Relaxed structures from a DFT study of the reaction Cl* + AlMe2* → AlMe2Cl (ligand's removal by a reducing agent's fragment; following AlMe2Cl → AlMe2* + Cl*; the grafted Al is bonded to three Mo of the surface) on bare Mo(110)

They can include metastable forms and reference structures, such as a clean host or a free molecule. Learned potentials proposed many of the starting structures, and made any amorphous part.

A slab (AlC2ClH6Mo64), relaxed in r2SCAN+rVV10 with the first 32 atoms held:
74
Lattice="10.8912 0 0 -3.6304 10.2683 0 0 0 25" pbc="T T F"
Mo 0.908 1.284 6
Mo 3.63 1.284 6
Mo 6.353 1.284 6
Mo 9.076 1.284 6
Mo 0 3.851 6
Mo 2.723 3.851 6
Mo 5.446 3.851 6
Mo 8.168 3.851 6
Mo -0.908 6.418 6
Mo 1.815 6.418 6
Mo 4.538 6.418 6
Mo 7.261 6.418 6
Mo -1.815 8.985 6
Mo 0.908 8.985 6
Mo 3.63 8.985 6
Mo 6.353 8.985 6
Mo 0 0 8.223
Mo 2.723 0 8.223
Mo 5.446 0 8.223
Mo 8.168 0 8.223
Mo -0.908 2.567 8.223
Mo 1.815 2.567 8.223
Mo 4.538 2.567 8.223
Mo 7.261 2.567 8.223
Mo -1.815 5.134 8.223
Mo 0.908 5.134 8.223
Mo 3.63 5.134 8.223
Mo 6.353 5.134 8.223
Mo -2.723 7.701 8.223
Mo 0 7.701 8.223
Mo 2.723 7.701 8.223
Mo 5.446 7.701 8.223
Mo 0.889 1.279 10.436
Mo 6.349 1.284 10.442
Mo 8.158 3.847 10.442
Mo -0.898 6.429 10.429
Mo 4.546 6.432 10.438
Mo 7.259 6.428 10.448
Mo 0.915 8.993 10.45
Mo 3.615 1.29 10.463
Mo 9.064 1.289 10.462
Mo 0.004 3.845 10.461
Mo 5.445 3.846 10.467
Mo 2.723 3.85 10.464
Mo 1.824 6.416 10.459
Mo -1.814 8.988 10.456
Mo 3.637 8.978 10.456
Mo 6.354 8.988 10.452
Mo 0.009 0.011 12.584
Mo 4.59 2.509 12.613
Mo -0.873 2.595 12.591
Mo 1.788 2.593 12.623
Mo 6.381 5.134 12.607
Mo -1.783 5.155 12.578
Mo 0.845 5.179 12.607
Mo 3.622 5.154 12.62
Mo -0.004 7.693 12.579
Mo 2.722 7.676 12.591
Mo 5.446 7.691 12.588
Mo 8.138 7.705 12.59
Mo 4.555 10.242 12.562
Mo -0.918 10.255 12.575
Mo 1.793 10.254 12.559
Mo 7.213 2.576 12.727
Cl 3.287 3.465 14.523
H 7.169 1.188 14.62
Al 8.032 4.046 14.777
C 7.507 2.091 15.164
H 8.424 1.79 15.68
H 6.716 2.26 15.903
H 8.655 5.91 16.441
C 8.322 4.875 16.527
H 9.072 4.321 17.099
H 7.392 4.865 17.104

A slab (AlC2ClH6Mo64), relaxed in r2SCAN+rVV10 with the first 32 atoms held:
74
Lattice="10.8912 0 0 -3.6304 10.2683 0 0 0 25" pbc="T T F"
Mo 0.908 1.284 6
Mo 3.63 1.284 6
Mo 6.353 1.284 6
Mo 9.076 1.284 6
Mo 0 3.851 6
Mo 2.723 3.851 6
Mo 5.446 3.851 6
Mo 8.168 3.851 6
Mo -0.908 6.418 6
Mo 1.815 6.418 6
Mo 4.538 6.418 6
Mo 7.261 6.418 6
Mo -1.815 8.985 6
Mo 0.908 8.985 6
Mo 3.63 8.985 6
Mo 6.353 8.985 6
Mo 0 0 8.223
Mo 2.723 0 8.223
Mo 5.446 0 8.223
Mo 8.168 0 8.223
Mo -0.908 2.567 8.223
Mo 1.815 2.567 8.223
Mo 4.538 2.567 8.223
Mo 7.261 2.567 8.223
Mo -1.815 5.134 8.223
Mo 0.908 5.134 8.223
Mo 3.63 5.134 8.223
Mo 6.353 5.134 8.223
Mo -2.723 7.701 8.223
Mo 0 7.701 8.223
Mo 2.723 7.701 8.223
Mo 5.446 7.701 8.223
Mo 0.889 1.279 10.437
Mo 6.35 1.284 10.443
Mo 8.16 3.847 10.443
Mo -0.899 6.429 10.428
Mo 4.546 6.43 10.438
Mo 3.616 1.291 10.463
Mo 9.063 1.289 10.462
Mo 0.005 3.845 10.461
Mo 5.446 3.845 10.469
Mo 2.723 3.85 10.464
Mo 1.824 6.416 10.458
Mo 7.258 6.426 10.452
Mo -1.815 8.988 10.456
Mo 0.915 8.993 10.451
Mo 3.637 8.978 10.455
Mo 6.355 8.988 10.45
Mo 0.009 0.014 12.585
Mo 4.589 2.509 12.61
Mo -0.874 2.596 12.593
Mo 1.788 2.593 12.623
Mo 6.384 5.136 12.608
Mo -1.784 5.156 12.581
Mo 0.846 5.179 12.604
Mo 3.621 5.155 12.622
Mo -0.004 7.694 12.577
Mo 2.726 7.675 12.591
Mo 5.445 7.695 12.587
Mo 8.14 7.706 12.592
Mo 4.555 10.242 12.563
Mo -0.918 10.256 12.576
Mo 1.794 10.254 12.559
Mo 7.216 2.574 12.73
Cl 3.287 3.462 14.522
H 7.075 1.22 14.641
Al 8.076 4.024 14.779
C 7.437 2.113 15.185
H 8.328 1.775 15.725
H 6.64 2.329 15.905
H -1.969 5.826 16.412
C 8.409 4.869 16.515
H 7.459 5.048 17.029
H 9.014 4.221 17.155

A slab (AlC2ClH6Mo64), relaxed in r2SCAN+rVV10 with the first 32 atoms held:
74
Lattice="10.8912 0 0 -3.6304 10.2683 0 0 0 25" pbc="T T F"
Mo 0.908 1.284 6
Mo 3.63 1.284 6
Mo 6.353 1.284 6
Mo 9.076 1.284 6
Mo 0 3.851 6
Mo 2.723 3.851 6
Mo 5.446 3.851 6
Mo 8.168 3.851 6
Mo -0.908 6.418 6
Mo 1.815 6.418 6
Mo 4.538 6.418 6
Mo 7.261 6.418 6
Mo -1.815 8.985 6
Mo 0.908 8.985 6
Mo 3.63 8.985 6
Mo 6.353 8.985 6
Mo 0 0 8.223
Mo 2.723 0 8.223
Mo 5.446 0 8.223
Mo 8.168 0 8.223
Mo -0.908 2.567 8.223
Mo 1.815 2.567 8.223
Mo 4.538 2.567 8.223
Mo 7.261 2.567 8.223
Mo -1.815 5.134 8.223
Mo 0.908 5.134 8.223
Mo 3.63 5.134 8.223
Mo 6.353 5.134 8.223
Mo -2.723 7.701 8.223
Mo 0 7.701 8.223
Mo 2.723 7.701 8.223
Mo 5.446 7.701 8.223
Mo 9.073 1.282 10.445
Mo 2.717 3.843 10.447
Mo -0.002 3.852 10.442
Mo 5.442 3.869 10.437
Mo 1.822 6.416 10.445
Mo 4.55 6.417 10.449
Mo -1.835 8.975 10.441
Mo 3.628 8.986 10.441
Mo 6.348 8.993 10.449
Mo 0.906 1.278 10.454
Mo 3.627 1.273 10.453
Mo 6.344 1.289 10.475
Mo 8.16 3.854 10.462
Mo -0.9 6.416 10.458
Mo 7.261 6.42 10.451
Mo 0.904 8.987 10.47
Mo 0.012 0.017 12.59
Mo 2.702 0.029 12.609
Mo 8.164 0.002 12.59
Mo 4.512 2.536 12.645
Mo 1.746 2.635 12.58
Mo 7.257 2.554 12.577
Mo 9.981 2.555 12.587
Mo -1.791 5.123 12.573
Mo 0.918 5.139 12.598
Mo 3.639 5.115 12.605
Mo -2.716 7.724 12.554
Mo 0.007 7.689 12.576
Mo 2.716 7.694 12.591
Mo 5.431 7.715 12.573
Mo 1.889 10.205 12.637
Mo 6.347 5.166 12.696
Cl 4.158 0.807 14.533
H 7.732 5.6 14.59
Al 5.104 4.166 14.796
C 6.947 5.041 15.136
H 7.456 4.204 15.625
H 6.624 5.758 15.899
H 3.417 3.303 16.537
C 4.44 3.682 16.571
H 5.069 2.908 17.02
H 4.459 4.548 17.239

A slab (AlC2ClH6Mo64), relaxed in r2SCAN+rVV10 with the first 32 atoms held:
74
Lattice="10.8912 0 0 -3.6304 10.2683 0 0 0 25" pbc="T T F"
Mo 0.908 1.284 6
Mo 3.63 1.284 6
Mo 6.353 1.284 6
Mo 9.076 1.284 6
Mo 0 3.851 6
Mo 2.723 3.851 6
Mo 5.446 3.851 6
Mo 8.168 3.851 6
Mo -0.908 6.418 6
Mo 1.815 6.418 6
Mo 4.538 6.418 6
Mo 7.261 6.418 6
Mo -1.815 8.985 6
Mo 0.908 8.985 6
Mo 3.63 8.985 6
Mo 6.353 8.985 6
Mo 0 0 8.223
Mo 2.723 0 8.223
Mo 5.446 0 8.223
Mo 8.168 0 8.223
Mo -0.908 2.567 8.223
Mo 1.815 2.567 8.223
Mo 4.538 2.567 8.223
Mo 7.261 2.567 8.223
Mo -1.815 5.134 8.223
Mo 0.908 5.134 8.223
Mo 3.63 5.134 8.223
Mo 6.353 5.134 8.223
Mo -2.723 7.701 8.223
Mo 0 7.701 8.223
Mo 2.723 7.701 8.223
Mo 5.446 7.701 8.223
Mo 6.351 1.275 10.448
Mo 9.067 1.291 10.448
Mo 0.002 3.85 10.44
Mo 5.466 3.843 10.434
Mo 8.166 3.858 10.448
Mo -0.901 6.416 10.444
Mo 1.813 6.416 10.443
Mo -1.813 8.967 10.445
Mo 3.642 8.981 10.446
Mo 0.91 1.281 10.469
Mo 3.619 1.273 10.454
Mo 2.728 3.847 10.475
Mo 4.543 6.411 10.458
Mo 7.255 6.434 10.452
Mo 0.905 8.98 10.455
Mo 6.346 9 10.451
Mo -2.688 7.714 12.54
Mo 8.173 0.005 12.599
Mo 10.87 -0.001 12.574
Mo 4.522 2.519 12.633
Mo 1.726 2.614 12.638
Mo 7.251 2.577 12.638
Mo 9.98 2.565 12.592
Mo -1.795 5.117 12.57
Mo 0.911 5.133 12.59
Mo 3.612 5.119 12.579
Mo 0.016 7.716 12.593
Mo 2.711 7.696 12.583
Mo 5.418 7.685 12.648
Mo 1.904 10.223 12.585
Mo -0.868 10.261 12.609
Mo 6.376 5.203 12.67
Cl 3.009 1.633 14.536
C 5.868 6.379 14.625
H 5.735 7.517 14.638
Al 5.77 3.62 14.691
H 5.024 6.064 15.248
H 6.78 6.306 15.228
C 5.463 3.617 16.617
H 4.461 3.982 16.861
H 5.549 2.602 17.012
H 6.185 4.245 17.144

A slab (AlC2ClH6Mo64), relaxed in r2SCAN+rVV10 with the first 32 atoms held:
74
Lattice="10.8912 0 0 -3.6304 10.2683 0 0 0 25" pbc="T T F"
Mo 0.908 1.284 6
Mo 3.63 1.284 6
Mo 6.353 1.284 6
Mo 9.076 1.284 6
Mo 0 3.851 6
Mo 2.723 3.851 6
Mo 5.446 3.851 6
Mo 8.168 3.851 6
Mo -0.908 6.418 6
Mo 1.815 6.418 6
Mo 4.538 6.418 6
Mo 7.261 6.418 6
Mo -1.815 8.985 6
Mo 0.908 8.985 6
Mo 3.63 8.985 6
Mo 6.353 8.985 6
Mo 0 0 8.223
Mo 2.723 0 8.223
Mo 5.446 0 8.223
Mo 8.168 0 8.223
Mo -0.908 2.567 8.223
Mo 1.815 2.567 8.223
Mo 4.538 2.567 8.223
Mo 7.261 2.567 8.223
Mo -1.815 5.134 8.223
Mo 0.908 5.134 8.223
Mo 3.63 5.134 8.223
Mo 6.353 5.134 8.223
Mo -2.723 7.701 8.223
Mo 0 7.701 8.223
Mo 2.723 7.701 8.223
Mo 5.446 7.701 8.223
Mo 0.888 1.279 10.438
Mo 6.35 1.284 10.443
Mo 8.16 3.847 10.442
Mo -0.898 6.429 10.429
Mo 4.546 6.431 10.439
Mo 0.914 8.993 10.449
Mo 3.616 1.29 10.464
Mo 9.062 1.289 10.462
Mo 0.004 3.844 10.46
Mo 2.723 3.85 10.464
Mo 5.444 3.845 10.467
Mo 1.824 6.417 10.459
Mo 7.259 6.427 10.45
Mo -1.814 8.989 10.457
Mo 3.637 8.978 10.457
Mo 6.354 8.988 10.451
Mo 0.008 0.011 12.585
Mo 4.589 2.509 12.611
Mo -0.875 2.595 12.594
Mo 1.787 2.594 12.622
Mo 6.381 5.137 12.605
Mo -1.784 5.156 12.579
Mo 0.844 5.178 12.604
Mo 3.62 5.154 12.621
Mo -0.003 7.692 12.578
Mo 2.721 7.678 12.591
Mo 5.445 7.691 12.588
Mo 8.137 7.705 12.592
Mo 4.554 10.241 12.561
Mo -0.916 10.254 12.576
Mo 1.794 10.254 12.56
Mo 7.215 2.574 12.729
Cl 3.287 3.464 14.522
H 7.102 1.218 14.64
Al 8.05 4.04 14.777
C 7.452 2.117 15.183
H 8.349 1.794 15.72
H 6.652 2.32 15.904
H -2.048 5.867 16.407
C 8.361 4.894 16.512
H 7.406 5.047 17.026
H 8.987 4.267 17.153

A slab (AlC2ClH6Mo64), relaxed in r2SCAN+rVV10 with the first 32 atoms held:
74
Lattice="10.8912 0 0 -3.6304 10.2683 0 0 0 25" pbc="T T F"
Mo 0.908 1.284 6
Mo 3.63 1.284 6
Mo 6.353 1.284 6
Mo 9.076 1.284 6
Mo 0 3.851 6
Mo 2.723 3.851 6
Mo 5.446 3.851 6
Mo 8.168 3.851 6
Mo -0.908 6.418 6
Mo 1.815 6.418 6
Mo 4.538 6.418 6
Mo 7.261 6.418 6
Mo -1.815 8.985 6
Mo 0.908 8.985 6
Mo 3.63 8.985 6
Mo 6.353 8.985 6
Mo 0 0 8.223
Mo 2.723 0 8.223
Mo 5.446 0 8.223
Mo 8.168 0 8.223
Mo -0.908 2.567 8.223
Mo 1.815 2.567 8.223
Mo 4.538 2.567 8.223
Mo 7.261 2.567 8.223
Mo -1.815 5.134 8.223
Mo 0.908 5.134 8.223
Mo 3.63 5.134 8.223
Mo 6.353 5.134 8.223
Mo -2.723 7.701 8.223
Mo 0 7.701 8.223
Mo 2.723 7.701 8.223
Mo 5.446 7.701 8.223
Mo 0.888 1.279 10.438
Mo 6.349 1.283 10.443
Mo 8.16 3.847 10.441
Mo -0.898 6.429 10.429
Mo 4.546 6.43 10.439
Mo 0.914 8.993 10.45
Mo 3.615 1.291 10.463
Mo 9.063 1.29 10.462
Mo 0.004 3.845 10.46
Mo 5.446 3.844 10.468
Mo 2.724 3.85 10.464
Mo 1.824 6.415 10.457
Mo 7.259 6.427 10.451
Mo -1.815 8.988 10.456
Mo 3.636 8.978 10.457
Mo 6.354 8.987 10.452
Mo 0.008 0.011 12.585
Mo 4.589 2.509 12.612
Mo -0.879 2.596 12.594
Mo 1.786 2.594 12.622
Mo 6.383 5.135 12.606
Mo -1.783 5.153 12.58
Mo 0.845 5.176 12.605
Mo 3.621 5.156 12.62
Mo -0.003 7.693 12.576
Mo 2.722 7.676 12.59
Mo 5.446 7.692 12.588
Mo 8.137 7.705 12.591
Mo 4.554 10.242 12.562
Mo -0.918 10.254 12.575
Mo 1.793 10.254 12.559
Mo 7.216 2.573 12.732
Cl 3.285 3.465 14.522
H 7.109 1.202 14.637
Al 8.052 4.04 14.777
C 7.449 2.108 15.174
H 8.348 1.798 15.716
H 6.647 2.311 15.891
H 8.803 5.85 16.448
C 8.364 4.855 16.531
H 9.033 4.234 17.134
H 7.418 4.947 17.074
